Relaxed point defects in AgAlSeS (Cc)

Each is one defect in a periodic cell, named by the atoms that it adds and removes. Nearby atoms may have rearranged, and its site needn't be the most stable one. Unless it was free, the lattice is the bulk crystal's, which may come from another functional.

One S vacancy (Ag12Al12S11Se12, charge +2), relaxed in r2SCAN:
47
Lattice="-4.0534 8.3016 5.3069 8.3826 -4.1508 5.3117 8.2906 8.3016 0.0032" pbc="T T T"
Se 4.427 3.065 1.203
Se 8.485 7.125 1.462
Al 6.338 3.153 2.601
Ag 6.078 6.913 2.634
Al 2.214 7.32 2.665
Al 10.528 7.289 2.691
Ag 2.735 2.861 3.127
Al 5.66 11.311 3.2
Se 6.708 9.337 3.779
Se 6.578 1.138 3.88
Se 2.357 5.31 3.946
Se 10.681 5.28 3.968
S 2.11 9.108 4.048
S 6.214 4.894 4.057
S 10.363 9.045 4.107
S 6.188 13.256 4.116
Al 8.646 1.713 4.792
Ag 4.45 9.584 5.099
Ag 4.312 1.341 5.266
Ag 12.689 1.321 5.297
Al 4.337 5.206 5.298
Al 12.64 5.168 5.327
Al 0.243 9.31 5.312
Ag 0.137 5.334 5.401
Ag 8.405 5.293 5.366
Al 8.523 9.314 5.383
Al 4.337 13.497 5.409
Se 4.499 7.246 6.55
Se 12.786 7.234 6.55
Se 8.538 2.967 6.741
S 4.099 3.409 6.666
S 12.415 3.381 6.672
S -0.006 7.518 6.667
S 8.322 7.476 6.66
Se 8.549 11.3 6.679
S 4.181 11.603 6.659
Ag 2.2 7.061 7.841
Al 6.457 7.315 7.902
Ag 10.489 7.072 7.953
Al 10.554 11.471 7.982
Ag 6.135 2.953 8.078
Ag 6.259 11.193 8.12
Se 6.711 5.342 9.206
Se 10.838 9.45 9.232
S 10.418 13.305 9.314
S 6.426 9.04 9.41
Ag 4.448 4.689 10.139

One S vacancy (Ag12Al12S11Se12, charge -2), relaxed in r2SCAN:
47
Lattice="-4.0534 8.3016 5.3069 8.3826 -4.1508 5.3117 8.2906 8.3016 0.0032" pbc="T T T"
Se 8.615 7.217 1.242
Se 4.261 2.967 1.357
Al 6.291 3.215 2.583
Al 2.224 7.231 2.611
Ag 6.369 7.268 2.649
Al 10.545 7.31 2.649
Ag 1.009 3.198 2.67
Al 6.803 11.264 2.821
Se 6.506 1.296 3.922
S 6.2 5.03 3.949
Se 2.418 5.222 3.903
S 1.98 9.077 3.938
Se 10.732 5.352 4.036
S 10.345 9.141 3.965
S 6.176 13.242 3.981
Se 6.406 9.35 4.291
Al 8.618 0.66 5.043
Ag 0.057 5.307 5.236
Ag 4.216 0.983 5.32
Ag 12.448 1.078 5.281
Al 4.378 5.075 5.291
Al 12.747 5.122 5.343
Al 8.539 9.191 5.344
Al 0.171 9.286 5.322
Al 4.383 13.486 5.308
Ag 8.347 5.09 5.374
Ag 3.99 9.355 5.465
Ag 8.222 -1.718 5.595
Se 8.699 2.717 6.539
S 4.239 3.253 6.64
Se 8.772 11.257 6.587
S 4.113 11.653 6.614
S 12.486 3.282 6.657
Se 4.515 7.015 6.671
Se 13.073 7.042 6.718
S 8.425 7.335 6.667
S 0.083 7.447 6.675
Ag 6.396 11.528 7.776
Ag 10.701 7.148 7.916
Ag 6.475 3.044 8.006
Al 6.548 7.269 7.96
Al 10.701 11.459 7.989
Ag 2.266 7.174 8.163
S 6.409 9.269 8.988
Se 10.77 9.457 9.291
Se 6.518 5.334 9.397
S 10.569 13.234 9.403

One S vacancy (Ag12Al12S11Se12, charge +1, atomic moments summing to 0.5 μB), relaxed in r2SCAN:
47
Lattice="-4.0534 8.3016 5.3069 8.3826 -4.1508 5.3117 8.2906 8.3016 0.0032" pbc="T T T"
Se 4.477 3.065 1.202
Se 8.483 7.074 1.465
Al 6.378 3.125 2.635
Al 2.194 7.319 2.646
Ag 6.071 6.971 2.685
Al 10.531 7.294 2.683
Ag 2.76 2.88 3.106
Al 5.41 11.281 3.367
Se 6.738 9.37 3.753
Se 6.557 1.133 3.928
Se 2.367 5.318 3.952
Se 10.691 5.307 3.98
S 2.076 9.103 4.023
S 6.208 4.905 4.054
S 10.351 9.062 4.074
S 6.186 13.26 4.084
Al 8.669 1.949 4.62
Ag 4.408 9.531 5.111
Ag 4.275 1.341 5.255
Ag 12.653 1.323 5.271
Al 4.342 5.205 5.304
Al 12.642 5.192 5.34
Al 0.235 9.309 5.313
Ag 8.408 5.216 5.4
Ag 0.113 5.331 5.353
Al 8.5 9.283 5.357
Al 4.36 13.451 5.39
Se 12.878 7.254 6.507
Se 4.508 7.228 6.575
Se 8.576 11.285 6.645
S 4.107 3.408 6.671
S 12.41 3.386 6.667
S 0 7.509 6.66
S 8.352 7.45 6.66
S 4.212 11.573 6.674
Se 8.523 2.899 6.772
Ag 2.201 7.095 7.886
Ag 10.586 7.083 7.912
Al 6.484 7.327 7.914
Al 10.556 11.466 7.976
Ag 6.142 2.973 8.105
Ag 6.327 11.216 8.106
Se 6.687 5.353 9.239
Se 10.83 9.456 9.238
S 10.41 13.297 9.305
S 6.406 9.002 9.428
Ag 4.424 4.655 10.164

One S vacancy (Ag12Al12S11Se12, charge -1, atomic moments summing to 0.5 μB), relaxed in r2SCAN:
47
Lattice="-4.0534 8.3016 5.3069 8.3826 -4.1508 5.3117 8.2906 8.3016 0.0032" pbc="T T T"
Se 8.622 7.198 1.214
Se 4.312 2.93 1.414
Ag 1.02 3.238 2.518
Al 6.358 3.14 2.622
Al 2.23 7.243 2.628
Ag 6.37 7.175 2.617
Al 10.536 7.327 2.635
Al 6.701 11.32 2.717
Se 2.419 5.202 3.873
S 1.975 9.087 3.944
S 10.305 9.218 3.893
Se 6.541 1.193 3.985
S 6.217 4.975 3.961
Se 10.724 5.373 4.032
S 6.226 13.238 3.963
S 14.63 4.954 4.116
Se 6.476 9.375 4.146
Al 8.61 0.726 5.207
Ag 0.106 5.278 5.245
Ag 4.153 1.057 5.278
Ag 12.518 1.057 5.346
Al 4.379 5.071 5.28
Al 12.729 5.139 5.344
Al 8.545 9.229 5.336
Al 0.173 9.288 5.338
Al 4.417 13.449 5.312
Ag 8.364 5.145 5.352
Ag 4.081 9.393 5.354
Ag 8.189 -1.812 5.575
Se 8.667 2.771 6.591
S 4.22 3.269 6.646
Se 4.525 7.053 6.622
Se 8.731 11.257 6.64
S 4.164 11.616 6.634
S 12.478 3.301 6.66
Se 13.005 7.097 6.679
S 0.074 7.437 6.662
S 8.403 7.376 6.658
Ag 10.648 7.152 7.94
Ag 6.382 11.432 7.905
Ag 6.415 3.077 8.035
Al 6.535 7.266 7.955
Al 10.698 11.459 8.01
Ag 2.264 7.136 8.088
S 6.386 9.187 9.144
Se 10.797 9.453 9.305
Se 6.49 5.361 9.423

One Se vacancy (Ag12Al12S12Se11, charge +2), loosely relaxed in r2SCAN:
47
Lattice="-4.0534 8.3016 5.3069 8.3826 -4.1508 5.3117 8.2906 8.3016 0.0032" pbc="T T T"
Se 4.357 2.943 1.36
Se 8.509 7.186 1.429
Ag 6.091 6.655 2.309
Ag 2.027 3.053 2.706
Al 6.365 3.1 2.656
Al 10.557 7.315 2.688
Al 2.212 7.374 2.656
Se 6.596 1.096 3.948
Se 10.753 5.294 3.903
Se 2.434 5.378 3.942
S 1.93 9.263 3.882
S 6.239 4.887 4.027
S 10.538 9.16 4.045
S 6.272 13.244 4.176
Ag 8.481 5.139 5.19
Ag 8.403 -2.987 5.333
Al 8.612 0.981 5.251
Al 4.385 5.13 5.286
Al 12.691 5.189 5.271
Al 0.136 9.307 5.272
Ag 0.244 5.294 5.366
Al 4.364 13.489 5.394
Ag 12.592 1.153 5.47
Ag 4.486 1.013 5.563
Ag 3.701 9.368 5.598
Al 9.262 9.147 5.847
Se 4.584 7.149 6.538
S 8.188 7.335 6.463
S 8.264 -0.784 6.644
Se 8.634 2.938 6.624
S 12.424 3.416 6.648
S -0.01 7.487 6.606
S 4.161 11.599 6.642
S 4.162 3.329 6.653
Se 8.679 11.243 6.7
Se 12.681 7.009 6.87
Al 6.314 -0.15 7.485
Ag 2.225 7.193 7.763
Ag 6.33 2.809 7.914
Ag 10.214 7.407 7.908
Al 6.475 7.278 7.986
Ag 6.286 11.244 7.969
Al 10.658 11.564 8.036
Se 6.56 5.246 9.217
S 6.418 9.103 9.309
Se 10.802 9.547 9.329
S 10.484 13.41 9.307

One Se vacancy (Ag12Al12S12Se11, charge -2), relaxed in r2SCAN:
47
Lattice="-4.0534 8.3016 5.3069 8.3826 -4.1508 5.3117 8.2906 8.3016 0.0032" pbc="T T T"
Se 4.411 2.924 1.309
Se 8.446 7.103 1.525
Ag 1.996 2.87 2.604
Al 2.277 7.249 2.632
Al 10.548 7.243 2.649
Al 6.407 3.116 2.651
Al 5.964 11.273 2.833
Ag 6.542 8.955 3.754
Se 6.623 1.063 3.866
S 6.214 4.951 3.917
Se 2.418 5.239 3.932
Se 10.652 5.191 3.912
S 1.998 9.002 4.037
S 10.496 9.035 4.002
S 6.134 13.3 4
Ag 4.286 10.14 4.521
Ag 4.358 1.411 5.161
Al 8.501 8.924 5.195
Ag 0.067 5.12 5.3
Al 12.598 5.131 5.299
Al 4.428 5.157 5.26
Ag 8.316 5.319 5.288
Al 0.164 9.217 5.325
Al 8.473 0.84 5.389
Ag 12.511 1.246 5.377
Al 4.367 13.515 5.396
Ag 8.215 -3.071 5.519
Se 12.733 7.278 6.321
Se 4.666 7.246 6.417
Se 8.687 11.063 6.544
Se 8.679 2.904 6.595
S 0.037 7.361 6.621
S 4.186 11.604 6.631
S 4.188 3.395 6.684
S 8.101 -0.887 6.812
S 12.554 3.392 6.756
S 8.479 7.289 6.883
Ag 2.381 7.039 7.773
Ag 6.403 11.123 7.908
Al 10.584 11.421 7.937
Ag 6.402 3.003 7.988
Ag 10.723 7.091 8.019
Al 6.514 7.207 7.97
Se 10.778 9.477 9.328
S 10.394 13.257 9.263
Se 6.5 5.266 9.389
S 6.283 8.999 9.378

One Se vacancy (Ag12Al12S12Se11, charge +1, atomic moments summing to 0.5 μB), relaxed in r2SCAN:
47
Lattice="-4.0534 8.3016 5.3069 8.3826 -4.1508 5.3117 8.2906 8.3016 0.0032" pbc="T T T"
Se 4.342 2.948 1.351
Se 8.515 7.195 1.446
Ag 6.093 6.693 2.35
Al 2.205 7.357 2.638
Ag 1.99 3.03 2.665
Al 6.349 3.085 2.656
Al 10.566 7.316 2.697
Se 6.598 1.074 3.891
Se 10.774 5.29 3.903
Se 2.43 5.364 3.926
S 1.919 9.243 3.882
S 6.218 4.871 4.031
S 14.537 5.105 4.027
S 10.539 9.163 4.05
S 6.291 13.148 4.277
Ag 8.482 5.161 5.175
Al 8.574 0.959 5.263
Al 4.362 5.143 5.293
Al 12.694 5.181 5.319
Al 0.125 9.308 5.268
Ag 8.405 -2.95 5.385
Ag 12.598 1.131 5.426
Ag 0.251 5.291 5.362
Al 4.393 13.501 5.393
Ag 4.467 1.016 5.539
Ag 3.739 9.424 5.564
Al 9.31 9.122 5.881
Se 4.599 7.186 6.497
S 8.189 7.332 6.492
Se 8.648 2.952 6.593
S 12.419 3.354 6.632
S -0.012 7.491 6.604
S 8.237 -0.772 6.666
S 4.128 3.382 6.668
Se 8.682 11.213 6.708
S 4.142 11.633 6.666
Se 12.74 6.894 6.954
Al 6.26 0.113 7.389
Ag 2.238 7.138 7.738
Ag 10.298 7.381 7.84
Ag 6.336 2.787 7.932
Ag 6.285 11.239 7.948
Al 6.457 7.277 7.996
Al 10.644 11.575 8.047
Se 6.552 5.238 9.212
S 6.393 9.101 9.308
Se 10.823 9.553 9.321

One Se vacancy (Ag12Al12S12Se11, charge -1, atomic moments summing to 0.5 μB), relaxed in r2SCAN:
47
Lattice="-4.0534 8.3016 5.3069 8.3826 -4.1508 5.3117 8.2906 8.3016 0.0032" pbc="T T T"
Se 4.403 2.947 1.3
Se 8.416 7.107 1.529
S 4.184 7.544 1.462
Ag 2.053 2.914 2.616
Al 6.391 3.103 2.649
Al 2.278 7.277 2.652
Al 10.53 7.259 2.669
Al 6.105 11.258 2.805
Ag 6.792 8.727 3.315
Se 6.569 1.072 3.912
S 6.213 4.964 3.897
Se 10.643 5.223 3.939
Se 2.398 5.262 3.943
S 10.419 9.064 4.016
S 6.1 13.244 4.032
S 2.084 9.028 4.086
Ag 4.704 9.817 4.645
Ag 4.299 1.332 5.242
Al 4.419 5.16 5.241
Al 8.474 9.047 5.248
Al 12.603 5.124 5.31
Ag 0.053 5.224 5.288
Ag 8.295 5.312 5.302
Al 0.188 9.251 5.308
Al 8.461 0.889 5.384
Ag 12.474 1.26 5.386
Al 4.291 13.474 5.382
Ag 8.245 -3.055 5.48
Se 4.628 7.257 6.417
Se 12.722 7.224 6.459
Se 8.615 11.141 6.535
Se 8.668 2.933 6.627
S 0.008 7.412 6.636
S 4.153 11.545 6.574
S 4.168 3.401 6.678
S 8.156 -0.877 6.796
S 8.419 7.358 6.814
Ag 2.346 7.063 7.791
Ag 6.332 11.171 7.926
Al 10.566 11.429 7.919
Ag 6.366 2.946 7.998
Al 6.478 7.241 7.965
Ag 10.681 7.036 8.113
Se 6.533 5.269 9.34
Se 10.726 9.474 9.302
S 10.386 13.26 9.258
S 6.262 9.035 9.37

One Al vacancy (Ag12Al11S12Se12, charge -3), relaxed in r2SCAN:
47
Lattice="-4.0534 8.3016 5.3069 8.3826 -4.1508 5.3117 8.2906 8.3016 0.0032" pbc="T T T"
Se 4.397 2.984 1.346
Se 8.487 7.202 1.37
Ag 1.976 2.97 2.543
Al 6.387 3.165 2.671
Al 2.244 7.312 2.681
Al 10.492 7.339 2.654
Ag 6.206 7.28 2.909
Se 10.668 5.297 3.895
Se 6.607 9.597 3.93
Se 6.569 1.221 4.005
S 6.171 4.983 4.018
Se 2.369 5.316 4.002
S 2.09 9.126 4.047
S 10.361 9.127 4.015
S 6.142 13.227 4.016
Ag 8.335 -2.878 5.344
Al 8.597 0.937 5.324
Ag 12.527 1.166 5.304
Al 4.335 5.127 5.34
Ag -0.07 5.346 5.267
Ag 8.399 5.307 5.312
Al 8.435 9.234 5.262
Al 0.235 9.299 5.321
Ag 4.404 9.486 5.262
Al 4.432 13.544 5.295
Ag 4.22 0.942 5.44
Al 12.598 5.212 5.353
S 8.285 -0.759 6.612
Se 8.671 2.987 6.632
S 4.169 3.294 6.648
Se 8.701 11.262 6.568
S 4.111 11.688 6.635
S 12.439 3.315 6.66
Se 12.959 7.028 6.698
Se 4.504 7.111 6.674
S 0.032 7.504 6.688
S 8.364 7.45 6.697
Ag 10.651 7.105 7.803
Ag 6.351 11.309 7.784
Al 6.515 7.297 7.975
Al 10.609 11.422 7.966
Ag 6.322 2.881 8.066
Ag 2.197 7.164 8.075
S 6.337 9.182 9.214
Se 6.656 5.3 9.273
Se 10.773 9.455 9.286
S 10.39 13.231 9.299

One Al vacancy (Ag12Al11S12Se12, charge -2, atomic moments summing to 0.7 μB), relaxed in r2SCAN:
47
Lattice="-4.0534 8.3016 5.3069 8.3826 -4.1508 5.3117 8.2906 8.3016 0.0032" pbc="T T T"
Se 4.399 2.994 1.353
Se 8.502 7.184 1.352
Ag 1.998 2.986 2.577
Al 6.389 3.153 2.68
Al 2.245 7.314 2.693
Al 10.504 7.327 2.652
Ag 6.225 7.205 2.824
Se 10.675 5.297 3.911
Se 6.565 9.551 3.866
Se 6.567 1.203 4.026
S 6.193 4.97 4.038
Se 2.379 5.318 4.011
S 2.089 9.149 4.029
S 10.348 9.127 4.016
S 6.139 13.186 4.001
Ag -0.08 5.37 5.247
Ag 8.356 -2.873 5.344
Al 8.595 0.925 5.348
Ag 12.532 1.177 5.313
Al 4.347 5.126 5.349
Al 12.616 5.201 5.343
Ag 8.418 5.289 5.34
Al 0.239 9.313 5.321
Al 8.422 9.292 5.255
Ag 4.404 9.467 5.278
Al 4.419 13.503 5.288
Ag 4.201 1.003 5.387
S 8.295 -0.779 6.645
Se 8.688 11.297 6.563
S 4.122 11.659 6.639
Se 8.666 2.973 6.655
S 4.186 3.292 6.668
S 12.451 3.334 6.675
Se 4.495 7.121 6.672
Se 12.93 7.076 6.673
S 0.035 7.508 6.68
S 8.33 7.481 6.657
Ag 10.609 7.112 7.782
Ag 6.348 11.306 7.807
Al 6.503 7.312 7.976
Al 10.61 11.427 7.967
Ag 6.342 2.887 8.105
Ag 2.19 7.162 8.074
S 6.335 9.181 9.239
Se 6.654 5.31 9.274
Se 10.766 9.444 9.272
S 10.41 13.234 9.31

One interstitial S atom (Ag12Al12S13Se12, charge -2), loosely relaxed in r2SCAN:
49
Lattice="-4.0534 8.3016 5.3069 8.3826 -4.1508 5.3117 8.2906 8.3016 0.0032" pbc="T T T"
Se 4.42 2.999 1.282
Se 8.654 7.107 1.309
S 3.963 7.366 1.643
Ag 2.069 2.904 2.528
Al 6.46 11.482 2.634
Al 6.357 3.222 2.683
Al 10.557 7.212 2.682
Al 2.092 7.13 2.795
Ag 6.419 7.065 2.751
S 10.291 9.083 3.941
Se 6.521 1.26 4.025
Se 2.307 5.112 3.98
Se 6.6 9.52 3.955
S 6.241 13.268 4.006
S 6.025 4.917 4.073
Se 10.752 5.263 4.079
S 1.906 8.994 4.073
Ag 7.825 -2.18 4.375
S 14.564 4.16 4.871
Ag 4.118 0.907 5.243
Ag 8.255 5.38 5.183
Ag 4.083 9.665 5.208
Al 8.559 1.034 5.275
Al 4.369 13.439 5.314
Ag 12.64 1.256 5.358
Ag 0.074 5.322 5.418
Al 0.063 9.285 5.354
Al 8.543 9.265 5.372
Al 12.647 4.947 5.529
Al 4.117 5.077 5.68
Se 5.144 7.308 6.086
S 8.309 -0.843 6.499
S 4.27 2.969 6.612
Se 8.619 3 6.61
Se 12.856 7.045 6.651
S 8.558 7.432 6.719
S 0.019 7.526 6.716
Se 8.716 11.219 6.692
S 4.188 11.659 6.721
S 2.68 5.55 7.404
Ag 3.022 8.026 7.436
Al 6.63 7.342 7.924
Ag 6.356 3.055 8.011
Ag 6.407 11.319 7.959
Al 10.749 11.637 8.039
Ag 10.696 7.001 8.152
Se 10.838 9.349 9.227
Se 6.495 5.387 9.304
S 6.372 9.146 9.31

One interstitial S atom (Ag12Al12S13Se12, charge -1, atomic moments summing to 0.7 μB), loosely relaxed in r2SCAN:
49
Lattice="-4.0534 8.3016 5.3069 8.3826 -4.1508 5.3117 8.2906 8.3016 0.0032" pbc="T T T"
Se 4.411 3.003 1.312
Se 8.644 7.127 1.291
S 4.003 7.364 1.616
Ag 2.069 2.977 2.575
Al 6.465 11.457 2.642
Al 6.366 3.218 2.694
Ag 6.414 7.037 2.73
Al 10.548 7.238 2.677
Al 2.133 7.154 2.812
S 10.296 9.104 3.937
Se 6.549 1.248 4.031
Se 6.58 9.49 3.951
S 6.24 13.258 3.994
S 6.052 4.911 4.097
Se 2.33 5.158 4.071
Se 10.739 5.27 4.052
S 1.907 9.02 4.074
Ag 7.82 -2.185 4.345
S 14.562 4.201 4.784
Ag 4.137 0.919 5.215
Ag 8.274 5.365 5.204
Ag 4.082 9.679 5.198
Al 8.579 1.026 5.299
Al 8.535 9.254 5.349
Al 4.387 13.443 5.321
Ag 12.624 1.225 5.353
Ag 0.038 5.313 5.423
Al 0.055 9.304 5.356
Al 12.603 4.97 5.522
Al 4.182 5.065 5.707
Se 5.108 7.307 6.118
S 8.324 -0.881 6.501
S 4.291 2.967 6.627
Se 8.656 2.986 6.632
Se 12.863 7.054 6.64
S 8.559 7.433 6.709
S 0.016 7.53 6.702
Se 8.69 11.211 6.675
S 4.184 11.663 6.718
Ag 2.936 8.017 7.404
S 2.638 5.53 7.465
Al 6.647 7.354 7.92
Ag 6.396 3.05 8.017
Ag 6.385 11.311 7.967
Al 10.72 11.527 7.979
Ag 10.696 7.017 8.132
Se 6.482 5.398 9.292
S 6.375 9.145 9.311
Se 10.824 9.358 9.251

One interstitial Se atom (Ag12Al12S12Se13, charge -2), loosely relaxed in r2SCAN:
49
Lattice="-4.0534 8.3016 5.3069 8.3826 -4.1508 5.3117 8.2906 8.3016 0.0032" pbc="T T T"
Se 8.524 7.018 1.079
Se 4.369 2.96 1.415
Al 10.414 7.311 2.511
Ag 6.353 7.262 2.583
Al 6.462 11.308 2.637
Al 6.372 3.231 2.662
Al 2.2 7.306 2.719
S 9.594 9.219 3.164
Ag 3.201 2.548 3.695
Se 6.833 1.148 3.753
S 6.155 13.169 3.914
S 6.156 5.052 3.978
Se 2.388 5.3 3.986
Se 10.581 5.463 4.036
S 1.953 9.178 3.959
Se 6.457 9.445 4.085
Ag 8.259 -2.932 5.24
Ag 4.106 9.639 5.18
Al 4.28 13.347 5.174
Al 12.589 5.08 5.296
Ag 0.049 5.284 5.284
Al 0.148 9.309 5.323
Al 8.656 9.407 5.275
Ag 5.046 1.048 5.43
Al 8.586 0.965 5.362
Al 4.355 5.304 5.365
Ag 8.253 5.389 5.356
Ag 12.464 1.134 5.486
Se 10.955 9.733 6.002
Se 8.652 3.006 6.607
Se 4.496 7.383 6.563
S 0.012 7.467 6.632
S 8.274 7.542 6.649
S 8.374 -0.814 6.671
S 12.407 3.321 6.719
Se 12.855 6.946 6.693
Se 8.291 11.401 6.737
S 4.131 11.662 6.656
S 4.294 4.001 7.147
Ag 6.29 2.715 7.735
Al 10.553 11.351 7.733
Ag 2.211 6.96 7.908
Al 6.463 7.343 7.955
Ag 10.5 7.274 7.966
Ag 6.131 11.37 8.172
Se 6.608 5.337 9.264
S 10.306 13.154 9.278
S 6.358 9.128 9.362
Se 10.616 9.493 9.381

One interstitial Se atom (Ag12Al12S12Se13, charge -1, atomic moments summing to 0.7 μB), loosely relaxed in r2SCAN:
49
Lattice="-4.0534 8.3016 5.3069 8.3826 -4.1508 5.3117 8.2906 8.3016 0.0032" pbc="T T T"
Se 8.524 7.07 1.08
Se 4.361 2.958 1.441
Al 10.417 7.308 2.507
Ag 6.341 7.228 2.573
Al 6.467 11.347 2.637
Al 6.389 3.241 2.662
Al 2.208 7.288 2.71
S 9.597 9.239 3.218
Ag 3.16 2.546 3.726
Se 6.83 1.159 3.764
S 6.173 13.192 3.931
S 6.161 5.056 3.982
Se 2.402 5.277 3.998
Se 10.584 5.451 4.013
S 1.954 9.144 3.981
Se 6.41 9.442 4.046
Ag 8.259 -2.895 5.219
Ag 4.089 9.652 5.202
Al 4.296 13.382 5.181
Al 12.588 5.102 5.283
Ag 0.062 5.326 5.293
Ag 8.267 5.353 5.34
Al 0.139 9.31 5.326
Al 8.537 9.336 5.278
Ag 5.016 1.047 5.415
Al 8.605 0.968 5.356
Al 4.37 5.331 5.373
Ag 12.49 1.134 5.498
Se 10.926 9.67 6.001
Se 8.661 3 6.608
Se 4.496 7.392 6.578
S 8.38 -0.809 6.672
S 12.411 3.344 6.708
Se 12.84 6.992 6.692
S 0.015 7.484 6.656
S 8.265 7.501 6.652
Se 8.343 11.386 6.675
S 4.145 11.687 6.654
S 4.293 3.951 7.099
Ag 6.311 2.734 7.747
Al 10.563 11.362 7.755
Ag 2.217 6.973 7.916
Ag 10.471 7.212 7.987
Al 6.453 7.335 7.972
Ag 6.171 11.365 8.134
Se 6.602 5.325 9.261
Se 10.631 9.472 9.346
S 10.312 13.165 9.274
S 6.381 9.137 9.356

One interstitial Ag atom (Ag13Al12S12Se12, charge +1), relaxed in r2SCAN:
49
Lattice="-4.0534 8.3016 5.3069 8.3826 -4.1508 5.3117 8.2906 8.3016 0.0032" pbc="T T T"
Se 4.405 3.01 1.313
Se 8.504 7.171 1.288
Al 6.386 3.196 2.627
Ag 6.21 7.093 2.617
Al 2.214 7.297 2.643
Ag 2.119 3.007 2.652
Al 10.453 7.322 2.67
Al 6.423 11.493 2.67
Se 6.727 1.114 3.766
Se 6.433 9.47 3.907
S 6.194 4.975 4.01
S 14.477 5.009 4.044
Se 2.365 5.32 3.953
Se 10.653 5.332 3.955
S 10.227 9.165 3.999
S 6.223 13.325 3.979
S 2.037 9.06 4.064
Ag 8.383 -2.932 5.324
Al 8.582 1.009 5.28
Ag 12.577 1.189 5.339
Al 4.342 5.212 5.275
Al 12.612 5.159 5.293
Ag 8.374 5.337 5.303
Ag 0.094 5.388 5.336
Al 0.17 9.321 5.322
Al 8.354 9.35 5.265
Ag 4.211 9.526 5.334
Al 4.375 13.495 5.264
Ag 5.23 1.428 5.758
Ag 10.977 9.057 6.412
Se 8.641 3.002 6.591
S 12.431 3.356 6.648
Se 4.459 7.178 6.611
S 8.216 7.512 6.603
Se 8.562 11.337 6.617
S 4.153 11.701 6.611
S 8.334 -0.785 6.652
S 4.106 3.444 6.691
Se 12.821 7.129 6.651
S -0.055 7.529 6.676
Ag 6.352 3.036 7.935
Ag 2.104 7.03 7.854
Ag 10.272 6.907 7.973
Al 6.421 7.321 7.968
Ag 6.254 11.279 7.971
Al 10.528 11.537 7.981
Se 10.769 9.476 9.189
Se 6.605 5.331 9.261
S 6.374 9.135 9.313

One interstitial Al atom (Ag12Al13S12Se12, charge +3), loosely relaxed in r2SCAN:
49
Lattice="-4.0534 8.3016 5.3069 8.3826 -4.1508 5.3117 8.2906 8.3016 0.0032" pbc="T T T"
Se 4.398 3.064 1.315
Se 8.545 7.078 1.357
Ag 6.251 7.523 2.425
Ag 2.126 2.931 2.633
Al 6.386 3.173 2.56
Al 10.515 7.296 2.678
Al 2.282 7.379 2.729
Al 6.383 11.435 2.682
Se 10.795 5.249 3.853
Se 2.309 5.319 3.895
S 10.266 9.118 3.979
S 2.029 9.184 3.997
S 6.228 13.24 4.048
Se 6.484 1.229 4.098
Se 6.46 9.513 4.069
S 6.224 4.854 4.216
Ag 12.588 1.2 5.235
Al 8.605 0.834 5.289
Al 12.684 5.132 5.296
Al 4.2 5.305 5.299
Ag 8.69 5.573 5.273
Al 8.472 9.335 5.325
Al 0.205 9.368 5.316
Al 4.365 13.423 5.332
Ag 8.414 -3.041 5.413
Ag 3.984 1.057 5.405
Ag 0.089 5.422 5.392
Ag 4.133 9.543 5.353
Al 6.324 3.077 5.659
Se 8.696 2.991 6.442
S 12.407 3.301 6.63
S 4.224 3.38 6.592
Se 12.827 7.108 6.613
Se 8.755 11.335 6.597
S 8.326 -0.866 6.692
Se 4.405 7.218 6.662
S 8.269 7.531 6.67
S 0 7.59 6.685
S 4.225 11.642 6.732
Ag 2.034 6.644 7.665
Ag 10.47 7.063 7.814
Al 6.439 7.273 7.942
Ag 6.458 11.185 7.916
Al 10.615 11.349 8.07
Ag 6.767 2.936 8.274
Se 10.826 9.332 9.234
Se 6.601 5.309 9.284
S 6.334 9.077 9.288
S 10.527 13.176 9.377

One interstitial Al atom (Ag12Al13S12Se12, charge +2, atomic moments summing to 0.6 μB), loosely relaxed in r2SCAN:
49
Lattice="-4.0534 8.3016 5.3069 8.3826 -4.1508 5.3117 8.2906 8.3016 0.0032" pbc="T T T"
Se 4.387 3.019 1.302
Se 8.626 7.112 1.313
Ag 6.386 7.532 2.426
Ag 2.099 2.929 2.61
Al 6.345 3.105 2.61
Al 2.332 7.393 2.627
Al 10.571 7.301 2.676
Al 6.388 11.449 2.69
Se 2.314 5.355 3.816
Se 10.774 5.283 3.902
Se 6.543 1.132 4.025
S 10.281 9.127 3.983
S 2.064 9.163 3.984
Se 6.482 9.512 4.064
S 6.211 13.207 4.092
S 6.165 4.668 4.331
Ag 8.493 5.551 5.14
Ag 8.443 -3.005 5.344
Al 8.632 0.901 5.314
Ag 4.085 1.038 5.334
Ag 12.543 1.205 5.273
Al 12.69 5.161 5.317
Al 4.141 5.294 5.276
Ag 0.124 5.394 5.316
Al 0.223 9.322 5.291
Al 8.483 9.344 5.344
Ag 4.157 9.571 5.346
Al 4.339 13.441 5.335
Al 6.079 2.878 5.907
Se 8.905 3.055 6.36
S 3.859 3.393 6.479
S 12.556 3.325 6.649
Se 4.465 7.208 6.612
S 8.314 7.504 6.645
S 8.309 -0.845 6.676
Se 12.8 7.124 6.664
S 0.056 7.538 6.669
Se 8.591 11.336 6.651
S 4.161 11.667 6.738
Ag 2.17 6.99 7.881
Ag 10.457 7.126 7.921
Al 6.481 7.227 7.917
Ag 6.32 11.18 7.988
Al 10.501 11.43 8.064
Ag 7.023 2.815 8.26
Se 6.636 5.234 9.228
S 6.349 9.017 9.284
Se 10.789 9.42 9.261
S 10.498 13.265 9.361
